Relaxed structures: I41/amd Sn(100) on Fm-3m HoS(100)

4 cells of Sn(100) on 5 of HoS(100), with [012] along [01-3]; the film is strained by +4.5% and −4.2% in the plane and +0.3% along its normal. The learned potential PET-MAD placed the film on the substrate, for up to three pairs of terminations. DFT then relaxed up to 6 Å on each side of the interface, with the rest of the substrate held and the rest of the film rigid, and the same atoms of each slab alone.

The interface (Ho25S25Sn32), relaxed in r2SCAN+rVV10:
82
Lattice="3.8588 7.7177 0 -7.7177 3.8588 0 0 0 38.4" pbc="T T F"
S -1.93 1.932 7.694
S -5.789 5.791 7.694
S -1.93 5.791 7.694
S 1.929 5.791 7.694
S -1.93 9.649 7.694
Ho 0 0.002 8.008
Ho -3.859 3.86 8.008
Ho 0 3.86 8.008
Ho -3.859 7.719 8.008
Ho 0 7.719 8.008
S -0.001 0.001 10.642
Ho -1.929 1.929 10.571
S -3.86 3.86 10.642
S -0.001 3.86 10.642
Ho -5.788 5.788 10.571
Ho -1.929 5.788 10.571
Ho 1.929 5.788 10.571
S -3.86 7.719 10.642
S -0.001 7.719 10.642
Ho -1.929 9.647 10.571
Ho 0 0 13.36
S -1.929 1.929 13.36
Ho -3.859 3.859 13.36
Ho 0 3.859 13.36
S -5.788 5.788 13.36
S -1.929 5.788 13.36
S 1.929 5.788 13.36
Ho -3.859 7.718 13.36
Ho 0 7.718 13.36
S -1.929 9.647 13.36
Ho -1.93 1.928 16.084
Ho -5.788 5.787 16.086
Ho -1.927 5.788 16.084
Ho 1.934 5.787 16.096
Ho -1.933 9.647 16.095
S -7.716 3.86 16.185
S -3.858 3.86 16.185
S 0.001 3.856 16.185
S -3.859 7.715 16.185
S 0.001 7.717 16.165
S -1.961 1.932 18.742
S -1.895 5.784 18.742
S -5.787 5.787 18.756
S 1.941 5.798 18.76
S -1.939 9.632 18.76
Ho 0.033 3.848 19.239
Ho -3.89 3.866 19.238
Ho -0.03 0.058 19.283
Ho -3.827 7.656 19.289
Ho 0.002 7.716 19.517
Sn -0.059 2.227 21.933
Sn -3.796 5.487 21.927
Sn -3.21 2.393 21.974
Sn -6.322 3.366 22.028
Sn -0.646 5.321 21.976
Sn 2.001 7.352 21.991
Sn -1.994 8.078 21.993
Sn -5.258 8.201 22.03
Sn 0.354 1.865 24.823
Sn -4.211 5.849 24.816
Sn -3.256 2.977 24.877
Sn -0.601 4.738 24.879
Sn -1.571 7.639 24.873
Sn 1.573 7.793 24.87
Sn -5.158 8.76 24.93
Sn -2.556 10.532 24.93
Sn -2.931 2.061 27.876
Sn 0.053 2.762 27.877
Sn -6.7 3.727 27.877
Sn -3.896 4.955 27.876
Sn -0.912 5.656 27.877
Sn 1.893 6.884 27.876
Sn -4.86 7.849 27.876
Sn -1.876 8.55 27.877
Sn 0.462 1.496 30.659
Sn -3.372 3.351 30.656
Sn -0.502 4.39 30.659
Sn 2.417 5.28 30.656
Sn -4.336 6.245 30.656
Sn -1.467 7.284 30.659
Sn 1.452 8.174 30.656
Sn -2.432 10.178 30.659

The strained slab of I41/amd Sn(100) alone (Sn32), relaxed in r2SCAN+rVV10:
32
Lattice="3.8588 7.7177 0 -7.7177 3.8588 0 0 0 21.6" pbc="T T F"
Sn -2.886 1.917 6.641
Sn -0.005 2.919 6.641
Sn -6.758 3.884 6.641
Sn -3.85 4.811 6.64
Sn -0.969 5.813 6.64
Sn 1.938 6.741 6.641
Sn -4.815 7.705 6.641
Sn -1.934 8.707 6.641
Sn 0.463 1.512 9.357
Sn -3.354 3.32 9.357
Sn -0.502 4.407 9.356
Sn 2.434 5.249 9.357
Sn -4.319 6.214 9.357
Sn -1.466 7.301 9.356
Sn 1.469 8.143 9.357
Sn -2.431 10.195 9.356
Sn -2.934 2.056 12.299
Sn 0.05 2.757 12.299
Sn -6.703 3.722 12.299
Sn -3.899 4.95 12.299
Sn -0.915 5.651 12.299
Sn 1.889 6.879 12.299
Sn -4.864 7.844 12.299
Sn -1.879 8.545 12.299
Sn 0.459 1.491 15.081
Sn -3.375 3.345 15.078
Sn -0.506 4.385 15.081
Sn 2.414 5.275 15.078
Sn -4.339 6.24 15.078
Sn -1.47 7.279 15.081
Sn 1.449 8.169 15.078
Sn -2.435 10.173 15.081
